Relaxed structures: P42/nmc HfO2(001) on R-3m BaNiF6(10-10)

4 cells of HfO2(001) on 1 of BaNiF6(10-10), with [010] along [0001]; the film is strained by +1.7% and −3.0% in the plane and +0.5% along its normal. The learned potential PET-MAD placed the film on the substrate, for up to three pairs of terminations. DFT then relaxed up to 6 Å on each side of the interface, with the rest of the substrate held and the rest of the film rigid, and the same atoms of each slab alone.

The interface (9 Ba, 54 F, 28 Hf, 9 Ni and 56 O atoms), relaxed in r2SCAN+rVV10:
156
Lattice="6.913 0 0 0 7.2476 0 0 0 51.84" pbc="T T F"
F 4.551 0.002 6.643
F 6.704 1.224 7.333
F 6.718 6.045 7.327
Ni 5.646 0.003 8.029
Ba 2.163 0.003 8.215
F 4.587 1.271 8.749
F 4.596 5.967 8.738
F 0.101 3.626 8.781
F 2.233 2.408 9.394
F 2.23 4.847 9.395
F 6.691 0.001 9.501
Ni 1.189 3.625 10.165
Ba 4.68 3.625 10.211
F 0.163 2.381 10.912
F 0.164 4.865 10.918
F 2.381 7.245 10.911
F 4.504 1.238 11.605
F 2.292 3.623 11.578
F 4.507 6.014 11.603
Ni 3.453 0 12.333
Ba 6.901 0.001 12.317
F 2.397 1.238 13.047
F 4.701 3.624 12.995
F 2.397 6.009 13.047
F 6.82 2.386 13.709
F 6.82 4.862 13.709
F 4.516 0 13.762
Ba 2.304 3.624 14.424
Ni 5.761 3.624 14.424
F 0.093 0 15.087
F 4.701 2.386 15.139
F 4.701 4.862 15.139
F 2.212 1.238 15.802
F 2.212 6.009 15.802
F 6.82 3.624 15.854
Ni 1.152 0 16.517
Ba 4.609 0 16.517
F 0.093 1.238 17.231
F 2.397 3.624 17.179
F 0.093 6.009 17.231
F 2.212 0 17.946
F 4.516 2.386 17.894
F 4.516 4.862 17.894
Ba 0 3.624 18.609
Ni 3.456 3.624 18.609
F 4.701 0 19.271
F 2.397 2.386 19.324
F 2.397 4.862 19.324
F 6.82 1.238 19.986
F 4.516 3.624 20.038
F 6.82 6.009 19.986
Ba 2.32 0.006 20.697
Ni 5.766 7.237 20.699
F 4.703 5.995 21.407
F 4.722 1.22 21.464
F 0 3.806 21.482
F 2.119 2.507 21.959
F 6.85 7.199 22.111
F 2.138 4.964 22.315
Ba 4.525 3.614 22.848
Ni 1.097 3.629 22.879
F 2.644 0.403 23.532
F 0.035 2.33 23.465
F 0.051 4.75 23.796
F 4.716 6.196 24.145
F 2.176 3.389 24.248
Ba 0.195 0.013 24.741
F 4.665 1.411 24.705
Ni 3.568 0.014 25.01
F 2.516 5.874 25.203
F 2.448 0.966 26.075
F 4.482 7.009 26.573
O 6.899 7.213 27.396
O 0.083 3.515 27.543
O 3.701 2.605 27.66
O 2.365 5.928 27.822
Hf 3.325 0.636 28.294
Hf 0.303 5.383 28.347
Hf 6.765 1.736 28.409
Hf 3.404 4.299 28.606
O 5.187 5.126 29.036
O 1.721 1.44 29.17
O 5.03 1.054 29.375
O 1.609 4.522 29.733
O 0.086 6.535 30.133
O 3.323 6.601 30.143
O 6.767 2.722 30.221
O 3.514 3.129 30.305
Hf 5.161 6.211 30.964
Hf 1.679 2.62 31.08
Hf 5.121 2.473 31.298
Hf 1.706 6.096 31.304
O 5.204 4.457 32.039
O 1.715 0.823 32.088
O 5.145 0.635 32.163
O 1.683 4.274 32.28
O 3.342 6.146 32.746
O 3.531 2.532 32.785
O 6.765 2.531 32.772
O 0.075 6.171 32.756
Hf 3.405 0.723 33.746
Hf 6.862 0.723 33.746
Hf 3.405 4.347 33.746
Hf 6.862 4.347 33.746
O 1.677 0.722 34.82
O 5.133 0.722 34.82
O 1.677 4.346 34.82
O 5.133 4.346 34.82
O 3.405 2.534 35.295
O 6.862 2.534 35.295
O 3.405 6.158 35.295
O 6.862 6.158 35.295
Hf 1.677 2.534 36.37
Hf 5.133 2.534 36.37
Hf 1.677 6.157 36.37
Hf 5.133 6.157 36.37
O 1.678 0.722 37.386
O 5.134 0.722 37.386
O 1.678 4.346 37.386
O 5.134 4.346 37.386
O 3.405 2.535 37.911
O 6.861 2.535 37.911
O 3.405 6.158 37.911
O 6.861 6.158 37.911
Hf 3.405 0.723 38.927
Hf 6.862 0.723 38.927
Hf 3.405 4.347 38.927
Hf 6.862 4.347 38.927
O 1.677 0.725 39.978
O 5.133 0.725 39.978
O 1.677 4.349 39.978
O 5.133 4.349 39.978
O 3.406 2.536 40.547
O 6.863 2.536 40.547
O 3.406 6.16 40.547
O 6.863 6.16 40.547
Hf 1.676 2.526 41.589
Hf 5.133 2.526 41.589
Hf 1.676 6.15 41.589
Hf 5.133 6.15 41.589
O 1.688 0.715 42.538
O 5.145 0.715 42.538
O 1.688 4.339 42.538
O 5.145 4.339 42.538
O 3.419 2.527 43.272
O 6.876 2.527 43.272
O 3.419 6.151 43.272
O 6.876 6.151 43.272
Hf 3.416 0.715 44.18
Hf 6.873 0.715 44.18
Hf 3.416 4.339 44.18
Hf 6.873 4.339 44.18
O 1.689 0.716 45.175
O 5.146 0.716 45.175
O 1.689 4.34 45.175
O 5.146 4.34 45.175

The strained slab of P42/nmc HfO2(001) alone (28 Hf and 56 O atoms), relaxed in r2SCAN+rVV10:
84
Lattice="6.913 0 0 0 7.2476 0 0 0 30.72" pbc="T T F"
O 3.394 3.499 6.546
O 3.394 7.123 6.546
O 6.851 2.591 6.569
O 6.846 6.215 6.569
Hf 3.394 1.714 7.427
Hf 3.395 5.337 7.427
Hf 6.85 0.738 7.473
Hf 6.85 4.362 7.473
O 1.66 1.282 8.378
O 5.128 1.284 8.376
O 1.66 4.909 8.375
O 5.128 4.905 8.379
O 3.394 2.871 9.24
O 3.395 6.496 9.24
O 6.852 3.126 9.269
O 6.85 6.749 9.269
Hf 1.655 2.538 10.21
Hf 5.135 2.539 10.208
Hf 1.655 6.163 10.207
Hf 5.134 6.162 10.21
O 1.675 0.748 11.18
O 5.115 0.749 11.179
O 1.675 4.373 11.179
O 5.115 4.371 11.18
O 3.394 2.542 11.774
O 6.853 2.531 11.766
O 3.397 6.166 11.774
O 6.851 6.154 11.766
Hf 3.397 0.726 12.763
Hf 6.853 0.726 12.763
Hf 3.397 4.35 12.763
Hf 6.853 4.35 12.763
O 1.668 0.724 13.837
O 5.125 0.724 13.837
O 1.668 4.348 13.837
O 5.125 4.348 13.837
O 3.397 2.537 14.312
O 6.854 2.537 14.312
O 3.397 6.161 14.312
O 6.854 6.161 14.312
Hf 1.669 2.536 15.387
Hf 5.125 2.536 15.387
Hf 1.669 6.16 15.387
Hf 5.125 6.16 15.387
O 1.669 0.725 16.403
O 5.126 0.725 16.403
O 1.669 4.348 16.403
O 5.126 4.348 16.403
O 3.396 2.537 16.928
O 6.853 2.537 16.928
O 3.396 6.161 16.928
O 6.853 6.161 16.928
Hf 3.397 0.726 17.944
Hf 6.853 0.726 17.944
Hf 3.397 4.35 17.944
Hf 6.853 4.35 17.944
O 1.668 0.728 18.995
O 5.125 0.728 18.995
O 1.668 4.352 18.995
O 5.125 4.352 18.995
O 3.398 2.538 19.564
O 6.854 2.538 19.564
O 3.398 6.162 19.564
O 6.854 6.162 19.564
Hf 1.668 2.529 20.606
Hf 5.124 2.529 20.606
Hf 1.668 6.153 20.606
Hf 5.124 6.153 20.606
O 1.68 0.718 21.555
O 5.136 0.718 21.555
O 1.68 4.342 21.555
O 5.136 4.342 21.555
O 3.411 2.53 22.288
O 6.867 2.53 22.288
O 3.411 6.154 22.288
O 6.867 6.154 22.288
Hf 3.408 0.718 23.197
Hf 6.864 0.718 23.197
Hf 3.408 4.341 23.197
Hf 6.864 4.341 23.197
O 1.681 0.719 24.192
O 5.137 0.719 24.192
O 1.681 4.343 24.192
O 5.137 4.343 24.192
